Relaxed point defects in K3DyAs2S8 (C2/c)

Each is one defect in a periodic cell, named by the atoms that it adds and removes. Nearby atoms may have rearranged, and its site needn't be the most stable one. Unless it was free, the lattice is the bulk crystal's, which may come from another functional.

One interstitial Zn atom (As8Dy4K12S32Zn, charge +1, atomic moments summing to 0.7 μB), loosely relaxed in r2SCAN+rVV10:
57
Lattice="-10.3074 0 -0.1041 -5.1537 -9.2592 -0.0521 2.3248 0 15.6388" pbc="T T T"
K -10.254 -0.265 0.009
S -10.219 -6.593 0.16
S -3.369 -6.184 0.486
As -3.337 -2.271 0.755
S -3.101 -0.167 0.878
S -9.054 -3.253 1.134
K -6.168 -5.017 1.937
Dy -11.316 -4.733 1.874
K -6.162 -0.221 1.942
S -3.259 -3.23 2.698
S -9.254 -0.161 2.939
As -9.005 -2.265 3.067
S -8.988 -6.127 3.325
S -12.407 -6.628 3.561
K -2.038 -0.159 3.849
S -7.11 -2.732 4.04
S -10.536 -3.233 4.279
As -10.536 -7.04 4.558
S -10.226 -9.135 4.79
S -5.835 -5.797 5.013
Dy -8.309 -4.581 5.657
K -3.021 -4.276 5.825
K -13.226 -9.236 5.879
S -10.541 -5.977 6.469
S -6.064 -9.017 6.704
As -5.745 -6.921 6.866
S -9.276 -2.72 7.414
K -9.053 -8.538 7.506
S -5.19 -2.852 7.801
S -3.867 -6.634 7.928
S -7.242 -5.854 8.08
As -7.382 -2.39 8.609
S -2.38 -3.692 9.077
S -6.814 -0.144 9.09
Zn -4.942 -1.405 9.646
K -10.038 -5.069 9.733
Dy -4.997 -4.842 9.716
K 0.29 -0.069 9.786
S -2.91 -0.33 10.281
S -7.441 -3.561 10.527
As -2.55 -2.434 10.806
S -2.756 -5.879 11.394
S -6.098 -6.643 11.55
S -4.622 -2.8 11.585
K -11.24 -8.634 11.867
S -0.875 -2.633 12.127
As -4.237 -6.921 12.634
S -3.89 -9.01 12.851
S -9.784 -6.026 12.884
K -7.046 -9.141 13.503
K -6.983 -4.281 13.631
Dy -1.718 -4.656 13.863
S -4.203 -5.752 14.463
S -10.006 -9.163 14.601
As -9.759 -7.057 14.814
S -9.793 -3.258 15.067
S -2.91 -2.779 15.443

One interstitial Co atom (As8CoDy4K12S32, charge +3, atomic moments summing to 3.3 μB), loosely relaxed in r2SCAN+rVV10:
57
Lattice="-10.3074 0 -0.1041 -5.1537 -9.2592 -0.0521 2.3248 0 15.6388" pbc="T T T"
S -10.325 -6.676 0.018
S -3.361 -6.126 0.419
As -3.298 -2.231 0.835
S -8.992 -3.485 0.924
S -3.067 -0.163 1.185
Dy -11.413 -4.804 1.709
K -6.182 -5.094 1.809
K -6.197 -0.078 1.996
S -3.357 -3.4 2.64
S -9.349 -0.364 2.696
As -8.883 -2.425 2.804
S -9.126 -5.851 3.334
S -12.433 -6.592 3.611
S -7.029 -2.75 3.867
K -1.934 -0.039 4.034
S -10.372 -3.465 4.101
As -10.572 -6.915 4.677
S -10.117 -8.97 4.843
S -5.975 -6.205 4.924
K -13.331 -9.238 5.566
Dy -8.023 -4.543 5.788
K -2.986 -4.264 5.809
S -10.447 -5.826 6.534
S -6.059 -9.201 6.869
As -5.797 -7.094 6.899
S -5.771 -3.235 7.098
S -9.127 -2.729 7.508
K -9.097 -8.898 7.846
S -3.891 -6.59 7.811
S -7.301 -6.089 8.151
As -7.211 -2.215 8.413
S -7.03 -0.107 8.51
S -3.226 -2.678 9.047
Dy -5.049 -4.784 9.488
K -9.947 -4.97 9.635
K 0.184 -0.264 9.77
S -7.077 -3.14 10.385
S -2.661 -5.797 11.027
As -2.715 -2.297 11.089
S -5.985 -6.603 11.323
K -11.179 -9.119 11.354
S -2.982 -0.229 11.702
S -0.746 -2.841 11.774
As -4.048 -6.932 12.259
S -3.666 -9.019 12.449
S -4.135 -3.225 12.521
S -9.973 -6.193 12.715
K -7.116 -4.404 13.417
Dy -1.81 -4.585 13.642
Co -3.699 -1.292 13.694
K -6.305 -8.579 13.91
S -4.061 -6.09 14.275
S -10.364 -9.216 14.622
As -9.884 -7.078 14.676
S 0.476 -3.162 15.133
S -2.88 -2.628 15.383
K 2.152 -0.281 15.544

One interstitial Co atom (As8CoDy4K12S32, charge +1, atomic moments summing to 1.9 μB), loosely relaxed in r2SCAN+rVV10:
57
Lattice="-10.3074 0 -0.1041 -5.1537 -9.2592 -0.0521 2.3248 0 15.6388" pbc="T T T"
S -10.273 -6.55 0.085
S -3.307 -5.959 0.484
As -3.284 -2.159 0.8
S -9.041 -3.301 1.037
S -3.029 -0.083 1.137
K -6.218 -4.919 1.808
Dy -11.319 -4.705 1.862
K -6.165 -0.071 1.924
S -3.352 -3.277 2.65
S -9.289 -0.149 2.705
As -9.004 -2.242 2.939
S -9.031 -6.014 3.247
S -12.358 -6.601 3.598
S -7.111 -2.644 3.935
K -1.945 -0.119 3.985
S -10.508 -3.141 4.241
As -10.454 -6.991 4.582
S -10.145 -9.076 4.846
S -6.007 -6.16 4.935
K -13.312 -9.182 5.616
Dy -8.151 -4.513 5.681
K -2.964 -4.324 5.787
S -10.407 -5.921 6.481
S -6.093 -9.193 6.817
As -5.849 -7.081 6.886
S -5.822 -3.295 7.102
S -9.16 -2.728 7.531
K -9.111 -9.014 7.849
S -3.928 -6.633 7.813
S -7.322 -6.12 8.188
As -7.234 -2.281 8.441
S -7.029 -0.172 8.591
S -3.152 -2.86 8.991
Dy -5.053 -4.843 9.522
K -9.994 -5.006 9.586
K 0.108 -0.246 9.74
S -7.087 -3.218 10.407
S -2.652 -5.955 10.986
As -2.703 -2.378 11.045
K -11.216 -8.802 11.437
S -5.998 -6.58 11.441
S -3.082 -0.325 11.548
S -0.703 -2.856 11.701
As -4.039 -7.005 12.299
S -3.773 -9.118 12.45
S -4.069 -3.363 12.48
S -9.877 -6.019 12.766
K -7.048 -4.293 13.528
Co -3.869 -1.361 13.623
Dy -1.735 -4.493 13.678
K -6.529 -8.648 13.859
S -3.853 -6.212 14.318
S -10.268 -9.097 14.561
As -9.835 -6.952 14.736
S 0.524 -3.095 15.141
S -2.849 -2.55 15.294
K -8.083 -0.169 15.441

One interstitial Co atom (As8CoDy4K12S32, charge -1, atomic moments summing to 1.9 μB), loosely relaxed in r2SCAN+rVV10:
57
Lattice="-10.3074 0 -0.1041 -5.1537 -9.2592 -0.0521 2.3248 0 15.6388" pbc="T T T"
K -15.427 -9.23 -0.118
S -10.162 -6.446 0.131
S -3.131 -5.682 0.346
As -2.936 -2.302 0.909
S -9.356 -2.967 1.124
S -2.949 -0.118 1.062
K -6.025 -0.253 1.806
K -6.022 -4.84 1.884
Dy -11.437 -4.586 1.91
S -3.442 -3.225 2.957
S -9.234 -0.027 2.976
As -9.079 -2.14 3.115
S -9.042 -5.896 3.246
S -12.385 -6.597 3.538
S -7.158 -2.666 4.005
K -1.987 -0.174 3.957
S -10.544 -3.082 4.43
As -10.472 -6.976 4.473
S -10.168 -9.069 4.694
S -6.128 -6.111 5.073
Dy -8.254 -4.467 5.787
K -3.152 -4.468 5.773
K -13.275 -9.159 5.852
S -10.452 -6.031 6.431
S -6.175 -9.175 6.859
As -6.013 -7.062 7.024
S -5.976 -3.271 7.328
S -9.362 -2.722 7.627
K -4.13 -0.288 7.703
S -4.09 -6.623 7.97
S -7.445 -6.119 8.363
As -7.482 -2.391 8.665
S -2.912 -3.312 8.799
S -7.13 -0.293 8.885
K -10.49 -5.173 9.37
Dy -5.092 -4.804 9.788
K 0.112 0 9.856
S -2.995 -0.161 10.591
S -7.469 -3.448 10.681
As -2.681 -2.273 10.702
S -2.697 -6.033 11.047
S -5.997 -6.583 11.7
S -0.674 -2.594 11.707
K -5.95 -0.284 11.773
Co -9.198 -3.943 12.053
S -4.156 -3.149 12.068
As -4.004 -7.031 12.476
S -9.832 -6.093 12.478
S -3.797 -9.134 12.691
Dy -1.605 -4.348 13.55
K -6.898 -9.235 13.65
K -6.326 -4.317 13.977
S -9.221 -3.127 14.074
S -3.666 -6.066 14.393
S -10.039 -8.889 14.558
As -9.653 -6.788 14.645
S -2.563 -2.655 15.399

One interstitial Co atom (As8CoDy4K12S32, charge -3), loosely relaxed in r2SCAN+rVV10:
57
Lattice="-10.3074 0 -0.1041 -5.1537 -9.2592 -0.0521 2.3248 0 15.6388" pbc="T T T"
S -10.406 -6.486 -0.09
As -3.299 -2.348 0.686
S -3.034 -0.222 0.719
S -9.193 -3.43 1.129
S -13.485 -6.542 1.246
K -11.389 -9.165 1.704
K -6.034 -4.991 1.774
Dy -11.356 -5.018 1.985
S -3.054 -3.095 2.724
S -9.347 -0.265 2.72
As -9.052 -2.356 3.003
S -8.96 -6.225 3.262
K -7.195 -9.085 3.637
S -7.08 -2.664 3.844
S -12.246 -6.558 4.155
S -10.393 -3.34 4.437
As -10.259 -7.15 4.764
S -5.69 -5.866 4.786
S -5.025 -0.02 4.754
K -13.553 -9.077 5.633
Dy -7.971 -4.499 5.676
K -3.144 -4.221 5.931
S -6.27 -8.977 6.594
S -9.662 -6.405 6.718
As -6.143 -6.793 6.831
S -5.921 -3.35 7.207
S -9.135 -2.64 7.55
K -4 -0.302 7.733
S -4.207 -6.542 7.952
S -7.051 -0.01 8.442
As -7.23 -2.134 8.5
S -3.041 -3.19 9.028
S -7.635 -5.677 9.102
K -10.647 -4.769 9.353
K -5.159 -9.223 9.622
Dy -5.056 -4.86 9.943
S -8.31 -8.75 10.537
S -6.709 -2.695 10.54
Co -8.086 -6.674 10.826
As -2.991 -2.181 11.04
S -2.632 -6.215 11.075
K -11.204 -8.825 11.441
S -0.897 -2.537 11.712
S -6.152 -6.542 11.837
S -9.506 -5.799 12.11
S -4.135 -3.581 12.426
S 1.326 -0.038 12.585
As -3.966 -7.146 12.653
Dy -1.601 -4.596 13.302
K -7.167 -9.07 13.489
K -7.158 -4.108 13.493
S -10.213 -8.989 14.42
S -3.097 -6.498 14.613
As -10.228 -6.822 14.829
S -9.87 -3.532 15.039
S -2.812 -2.807 15.289
K -7.955 -0.392 15.392

One interstitial Co atom (As8CoDy4K12S32, charge -2, atomic moments summing to 1 μB), loosely relaxed in r2SCAN+rVV10:
57
Lattice="-10.3074 0 -0.1041 -5.1537 -9.2592 -0.0521 2.3248 0 15.6388" pbc="T T T"
K -5.153 -8.959 0.036
S -10.261 -6.587 0.176
S -3.29 -5.941 0.457
S -9.793 -2.738 0.91
As -3.075 -2.29 0.852
S -2.996 -0.119 1.082
Dy -11.49 -4.649 1.832
K -5.929 -5.041 1.949
K -6.061 -0.127 1.865
S -14.419 -9.183 2.885
S -3.393 -3.24 2.899
As -9.18 -2.054 2.885
S -9.014 -5.816 3.117
S -7.187 -2.637 3.476
S -12.346 -6.54 3.63
K -1.952 -0.173 4.029
S -10.466 -3.001 4.37
As -10.377 -6.868 4.473
S -10.098 -8.96 4.737
S -6.075 -6.205 5.013
Dy -8.05 -4.244 5.59
K -3.08 -4.372 5.877
K -8.006 -0.086 5.885
S -5.837 -2.752 6.342
S -10.239 -5.837 6.369
S -6.062 -9.108 6.96
As -5.854 -6.982 7.045
K -9.112 -9.158 7.715
S -8.931 -2.809 7.685
S -4.029 -6.502 8.103
S -7.28 -5.805 8.22
As -6.775 -2.487 8.37
S -3.433 -3.032 8.844
S -6.831 -0.311 8.774
K -10.272 -5.253 9.409
K 0.408 -0.423 9.803
Dy -5.296 -4.719 10.014
As -2.806 -2.214 10.785
S -2.968 -0.074 10.782
S -7.555 -3.601 11.14
S -2.74 -6.044 11.185
S -0.706 -2.991 11.513
K -6.018 -0.484 11.723
S -6.084 -6.694 11.761
Co -9.224 -4.089 12.345
S -4.201 -3.13 12.269
As -4.103 -7.111 12.5
S -9.901 -6.104 12.631
S -3.809 -9.211 12.72
Dy -1.84 -4.434 13.581
K -1.763 -0.062 13.726
K -6.471 -4.382 14.039
S -3.865 -6.142 14.448
S -9.632 -3.456 14.362
S -10.096 -9.039 14.545
As -9.775 -6.942 14.74
S -2.724 -2.682 15.442

One interstitial Co atom (As8CoDy4K12S32, atomic moments summing to 2.7 μB), loosely relaxed in r2SCAN+rVV10:
57
Lattice="-10.3074 0 -0.1041 -5.1537 -9.2592 -0.0521 2.3248 0 15.6388" pbc="T T T"
S -10.248 -6.279 0.073
S -3.315 -5.705 0.615
As -3.227 -1.994 0.713
S -8.318 -9.135 0.84
S -9.082 -3.324 1.214
K -6.236 -4.858 1.82
K -6.297 -0.122 1.789
Dy -11.341 -4.701 1.93
S -3.112 -2.897 2.685
S -9.369 -0.15 2.798
As -9.069 -2.241 3.078
S -9.056 -6.018 3.361
S -12.399 -6.627 3.624
K -7.246 -9.114 3.765
S -7.153 -2.621 4.05
S -10.501 -3.158 4.445
As -10.511 -6.997 4.648
S -10.209 -9.091 4.852
S -6.029 -6.077 4.903
K -13.322 -9.227 5.67
K -3.051 -4.308 5.699
Dy -8.208 -4.521 5.762
S -10.477 -5.951 6.558
S -6.134 -9.203 6.671
As -5.865 -7.096 6.802
S -5.798 -3.298 7.146
S -3.926 -6.692 7.692
S -9.158 -2.789 7.692
K -9.097 -9.254 7.838
S -7.292 -6.174 8.174
As -7.203 -2.319 8.511
S -7.018 -0.203 8.629
S -2.796 -3.144 8.855
Dy -4.928 -4.904 9.491
K -9.918 -5.201 9.736
K 0.144 -0.116 9.672
S -6.917 -3.255 10.446
S -2.668 -6.276 10.746
As -2.471 -2.528 10.885
S -3.111 -0.507 11.321
K -11.347 -9.007 11.525
S -5.974 -6.397 11.515
S -0.497 -2.844 11.663
As -4.018 -7.001 12.296
S -3.774 -3.611 12.277
S -4.017 -9.115 12.547
S -9.947 -6.245 12.851
Co -3.833 -1.711 13.486
K -6.919 -8.392 13.671
K -6.874 -3.929 13.657
Dy -1.465 -4.467 13.773
S -3.608 -6.155 14.267
S -5.572 -0.937 14.297
As -9.89 -7.045 14.965
S 0.609 -2.919 15.086
S -2.844 -2.567 15.358
K -2.956 -9.168 15.529

One interstitial Co atom (As8CoDy4K12S32, charge +2, atomic moments summing to 2.7 μB), loosely relaxed in r2SCAN+rVV10:
57
Lattice="-10.3074 0 -0.1041 -5.1537 -9.2592 -0.0521 2.3248 0 15.6388" pbc="T T T"
S -10.299 -6.658 0.068
S -3.325 -6.082 0.441
As -3.285 -2.267 0.84
S -9.067 -3.333 0.997
S -3.05 -0.201 1.194
K -6.274 -5.021 1.822
Dy -11.301 -4.779 1.867
K -6.174 -0.103 1.99
S -3.4 -3.461 2.619
S -9.29 -0.175 2.672
As -9.017 -2.269 2.903
S -9.008 -6.068 3.237
S -12.358 -6.627 3.61
S -7.116 -2.672 3.884
K -7.066 -9.236 3.959
S -10.527 -3.167 4.188
As -10.447 -7.011 4.585
S -10.14 -9.092 4.859
S -5.935 -6.107 4.948
K -13.323 -9.183 5.578
Dy -8.129 -4.514 5.663
K -2.928 -4.289 5.8
S -10.379 -5.924 6.469
S -6.066 -9.14 6.84
As -5.805 -7.032 6.901
S -5.786 -3.243 7.1
S -9.141 -2.703 7.481
K -9.109 -8.888 7.803
S -3.896 -6.573 7.847
S -7.312 -6.06 8.161
As -7.227 -2.23 8.406
S -7.029 -0.12 8.535
S -3.27 -2.675 9.041
Dy -5.088 -4.778 9.494
K -9.974 -4.967 9.561
K 0.181 -0.241 9.733
S -7.123 -3.151 10.39
S -2.653 -5.816 11.049
As -2.724 -2.303 11.077
K -11.187 -8.97 11.366
S -5.999 -6.574 11.381
S -0.747 -2.852 11.733
S -2.988 -0.235 11.692
As -4.052 -6.938 12.279
S -3.698 -9.035 12.447
S -4.134 -3.227 12.524
S -9.915 -6.135 12.735
K -7.085 -4.364 13.504
Dy -1.775 -4.571 13.659
Co -3.708 -1.286 13.689
K -6.33 -8.578 13.937
S -3.995 -6.124 14.303
S -10.346 -9.174 14.604
As -9.849 -7.027 14.706
S 0.472 -3.169 15.111
S -2.877 -2.619 15.369
K -8.135 -0.289 15.459

One interstitial Be atom (As8BeDy4K12S32, charge +2), loosely relaxed in r2SCAN+rVV10:
57
Lattice="-10.3074 0 -0.1041 -5.1537 -9.2592 -0.0521 2.3248 0 15.6388" pbc="T T T"
S -10.354 -6.688 -0.027
S -5.154 -2.645 -0.047
S -3.636 -6.41 0.065
S -8.903 -3.415 1.025
As -3.248 -2.38 0.956
S -2.887 -0.303 1.223
Dy -11.127 -4.805 1.925
K -6.076 -0.131 1.883
K -6.045 -5.122 1.951
S -9.166 -0.271 2.705
S -3.183 -3.56 2.759
As -8.853 -2.36 2.936
S -8.927 -6.175 3.201
S -12.279 -6.693 3.554
S -6.975 -2.766 3.936
K -1.814 -0.244 4.087
S -10.363 -3.266 4.234
As -10.377 -7.125 4.537
S -10.092 -9.207 4.804
S -5.911 -6.281 5.019
K -13.284 -9.199 5.586
Dy -8.078 -4.616 5.664
K -2.884 -4.446 5.844
S -10.33 -6.054 6.44
S -6.017 -9.252 6.989
As -5.81 -7.139 7.001
S -5.771 -3.355 7.126
S -9.115 -2.738 7.404
K -9.093 -8.978 7.781
S -3.91 -6.629 7.962
S -7.348 -6.146 8.214
As -7.23 -2.304 8.387
S -6.984 -0.199 8.506
S -3.316 -2.788 9.028
K -10.097 -4.776 9.547
Dy -5.19 -4.842 9.549
K 0.33 -0.126 9.902
S -7.217 -3.198 10.381
As -2.793 -2.161 11
S -8.298 -9.245 11.187
K -11.414 -8.304 11.175
S -2.866 -5.577 11.236
S -6.14 -6.568 11.492
S -0.84 -2.592 11.81
As -4.25 -6.707 12.536
S -9.904 -5.912 12.645
S -4.206 -2.78 12.585
S -3.692 -8.76 12.744
Be -4.144 -0.775 12.81
K -7.146 -4.266 13.506
Dy -1.87 -4.425 13.766
K -6.56 -9.044 13.917
S -10.135 -9.187 14.322
S -4.346 -5.638 14.403
As -9.869 -6.971 14.525
S -9.829 -3.364 15.113
K -7.946 -0.481 15.506

One interstitial Be atom (As8BeDy4K12S32), loosely relaxed in r2SCAN+rVV10:
57
Lattice="-10.3074 0 -0.1041 -5.1537 -9.2592 -0.0521 2.3248 0 15.6388" pbc="T T T"
S -10.126 -6.447 0.128
S -5.218 -3.002 0.158
S -3.131 -0.111 0.584
S -3.279 -6.054 0.691
As -3.208 -2.219 0.724
S -9.023 -3.363 1.111
K -6.166 -0.174 1.815
K -6.276 -5.283 1.901
Dy -11.234 -4.789 1.928
S -2.847 -2.901 2.734
S -9.276 -0.221 2.703
As -8.946 -2.313 2.997
S -8.91 -6.127 3.351
K -7.15 -9.09 3.63
S -12.305 -6.621 3.677
S -7.007 -2.7 3.915
S -10.332 -3.245 4.409
As -10.403 -7.067 4.622
S -10.156 -9.176 4.696
S -5.723 -5.888 4.952
K -13.28 -9.234 5.6
Dy -8.052 -4.548 5.689
K -2.798 -4.26 5.869
S -10.26 -6.072 6.545
S -6.045 -9.017 6.625
As -5.687 -6.933 6.857
S -5.455 -2.954 7.285
S -8.982 -2.724 7.497
K -9.136 -9.158 7.568
S -3.77 -6.56 7.814
S -7.132 -5.885 8.108
As -7.112 -2.171 8.473
S -7.099 -0.052 8.607
S -2.198 -3.214 9.049
Dy -4.734 -4.609 9.473
K -0.043 -0.436 9.642
K -9.871 -4.958 9.725
S -6.967 -3.148 10.406
S -3.116 -0.104 10.505
As -3.301 -2.254 10.752
S -5.907 -6.427 11.22
S -2.63 -5.707 11.222
K -11.203 -9.119 11.478
As -4.098 -6.903 12.329
S -3.9 -9.022 12.449
S -1.863 -2.403 12.603
S -9.986 -6.318 12.9
K -7.085 -8.543 13.271
K -7.364 -4.578 13.37
S -5.281 -2.482 13.422
Dy -1.68 -4.813 13.903
Be -3.414 -2.134 13.992
S -4.096 -6.045 14.332
S -4.839 -0.578 14.311
S -9.805 -3.264 14.945
As -9.749 -7.183 15.005
K -7.855 -0.535 15.281

One interstitial Be atom (As8BeDy4K12S32, charge -2), loosely relaxed in r2SCAN+rVV10:
57
Lattice="-10.3074 0 -0.1041 -5.1537 -9.2592 -0.0521 2.3248 0 15.6388" pbc="T T T"
K -5.206 -9.012 0.04
S -10.697 -6.332 0.081
S -8.339 -9.228 0.737
As -3.324 -2.113 0.703
S -9.257 -3.435 1.2
K -11.469 -9.118 1.594
S -3.519 -6.361 1.551
K -6.276 -4.893 1.792
Dy -11.444 -4.919 2.173
S -2.986 -2.867 2.735
S -9.275 -0.304 2.86
As -9.045 -2.409 3.09
S -8.951 -6.222 3.399
K -7.152 -9.131 3.719
S -12.248 -6.871 3.882
S -7.09 -2.783 3.987
S -10.425 -3.362 4.499
As -10.319 -7.213 4.802
S -5.797 -6.148 4.927
S -4.863 -0.05 5.02
Dy -8.021 -4.665 5.798
K -2.997 -4.395 5.804
K -8.045 -0.15 5.797
S -10.218 -6.118 6.663
S -0.9 -0.001 6.734
As -5.701 -7.16 6.854
S -5.647 -3.295 7.268
S -9.078 -2.835 7.519
S -3.789 -6.794 7.805
K -9.05 -9.043 7.992
S -7.119 -6.204 8.181
As -7.199 -2.447 8.537
S -2.449 -3.85 8.837
S -6.988 -0.345 8.782
K -9.952 -5.198 9.643
Dy -4.786 -4.954 9.675
K 0.224 -0.035 9.754
S -7.177 -3.567 10.384
As -2.731 -2.223 10.365
S -8.969 -8.253 10.895
S -2.498 -6.243 11.096
S -5.85 -6.693 11.584
S -0.847 -2.33 11.552
K -6.143 -0.821 11.706
S -4.058 -3.281 11.911
Be -9.697 -7.284 12.39
As -3.911 -7.099 12.501
S -9.57 -5.282 12.568
S -3.852 -9.216 12.758
Dy -1.657 -4.253 13.273
K -7.179 -9.159 13.366
K -6.753 -4.456 13.674
S -10.471 -8.31 14.052
S -3.668 -6.001 14.379
As -10.535 -6.254 15.039
S 0.364 -3.128 14.999
S -2.908 -2.64 15.406

One interstitial Be atom (As8BeDy4K12S32, charge -1, atomic moments summing to 0.7 μB), loosely relaxed in r2SCAN+rVV10:
57
Lattice="-10.3074 0 -0.1041 -5.1537 -9.2592 -0.0521 2.3248 0 15.6388" pbc="T T T"
K -5.146 -9.039 0.004
S -10.443 -6.453 0.147
As -3.331 -2.169 0.697
S -3.123 -0.039 0.757
S -9.21 -3.384 1.168
S -3.389 -6.301 1.387
K -11.377 -9.194 1.729
K -6.225 -4.918 1.825
Dy -11.36 -4.875 2.136
S -3.006 -2.916 2.723
S -9.266 -0.268 2.844
As -9.025 -2.371 3.075
S -8.95 -6.194 3.411
K -7.165 -9.151 3.729
S -12.28 -6.779 3.87
S -7.085 -2.754 3.99
S -10.438 -3.323 4.451
As -10.353 -7.163 4.788
S -5.803 -6.125 4.936
S -4.921 -0.006 4.977
Dy -8.033 -4.64 5.8
K -3.002 -4.336 5.829
K -8.078 -0.104 5.795
S -6.059 -9.245 6.691
S -10.251 -6.082 6.654
As -5.721 -7.144 6.862
S -5.704 -3.305 7.28
S -9.147 -2.848 7.53
S -3.818 -6.765 7.831
K -9.09 -9.018 7.924
S -7.155 -6.207 8.186
As -7.271 -2.463 8.536
S -7.038 -0.362 8.765
S -2.494 -3.827 8.856
K -9.983 -5.239 9.693
Dy -4.848 -4.936 9.672
K 0.19 -0.02 9.752
S -7.234 -3.575 10.406
As -2.711 -2.192 10.362
S -8.978 -8.216 10.829
S -2.55 -6.118 11.095
S -5.873 -6.658 11.626
S -0.826 -2.376 11.565
K -6.169 -0.819 11.64
S -4.099 -3.189 11.911
Be -9.739 -7.45 12.388
As -3.915 -7.071 12.498
S -3.824 -9.19 12.719
S -9.731 -5.451 12.763
Dy -1.843 -4.132 13.275
K -7.11 -9.134 13.354
K -6.767 -4.407 13.686
S -10.317 -8.488 14.085
S -3.604 -6.026 14.397
As -10.19 -6.431 15.005
S 0.324 -3.25 15.009
S -2.956 -2.616 15.421

One interstitial Be atom (As8BeDy4K12S32, charge +1, atomic moments summing to 0.7 μB), loosely relaxed in r2SCAN+rVV10:
57
Lattice="-10.3074 0 -0.1041 -5.1537 -9.2592 -0.0521 2.3248 0 15.6388" pbc="T T T"
S -5.18 -2.675 -0.05
S -10.524 -6.752 0.064
As -3.278 -2.441 0.955
S -8.915 -3.413 1.053
S -2.853 -0.37 1.188
K -6.031 -5.152 1.934
K -6.048 -0.148 1.897
Dy -11.142 -4.791 1.975
S -9.147 -0.243 2.687
S -3.242 -3.599 2.787
As -8.855 -2.335 2.95
S -8.942 -6.152 3.222
S -12.291 -6.658 3.64
S -6.974 -2.743 3.944
K -1.813 -0.117 4.074
S -10.374 -3.204 4.259
As -10.37 -7.097 4.586
S -10.088 -9.184 4.84
S -5.926 -6.218 5.04
K -13.297 -9.178 5.615
Dy -8.058 -4.552 5.737
K -2.863 -4.384 5.886
S -10.283 -6.036 6.479
S -6.039 -9.201 6.988
As -5.827 -7.083 7.027
S -5.763 -3.208 7.185
S -9.154 -2.713 7.463
S -3.916 -6.588 7.948
K -3.951 -0.003 7.925
S -7.315 -6.055 8.244
As -7.274 -2.249 8.442
S -7.076 -0.137 8.569
S -2.764 -3.308 8.948
K -10.141 -4.808 9.593
Dy -5.059 -4.73 9.586
K 0.219 -0.034 9.955
S -7.182 -3.177 10.403
As -2.472 -2.104 10.8
S -8.433 -8.993 11.093
K -11.512 -8.347 11.287
S -2.843 -5.687 11.269
S -6.126 -6.477 11.466
S -0.616 -2.636 11.94
S -4.035 -2.78 12.314
As -4.293 -6.694 12.583
Be -4.13 -0.776 12.58
S -9.844 -5.911 12.654
S -3.848 -8.773 12.815
K -7.184 -4.224 13.492
Dy -1.879 -4.4 13.664
K -6.708 -9.009 13.899
S -4.914 -0.043 14.27
S -4.431 -5.531 14.401
As -9.964 -7.06 14.469
S -9.859 -3.513 15.194
S -1.595 -6.607 15.366
K -7.907 -0.569 15.46
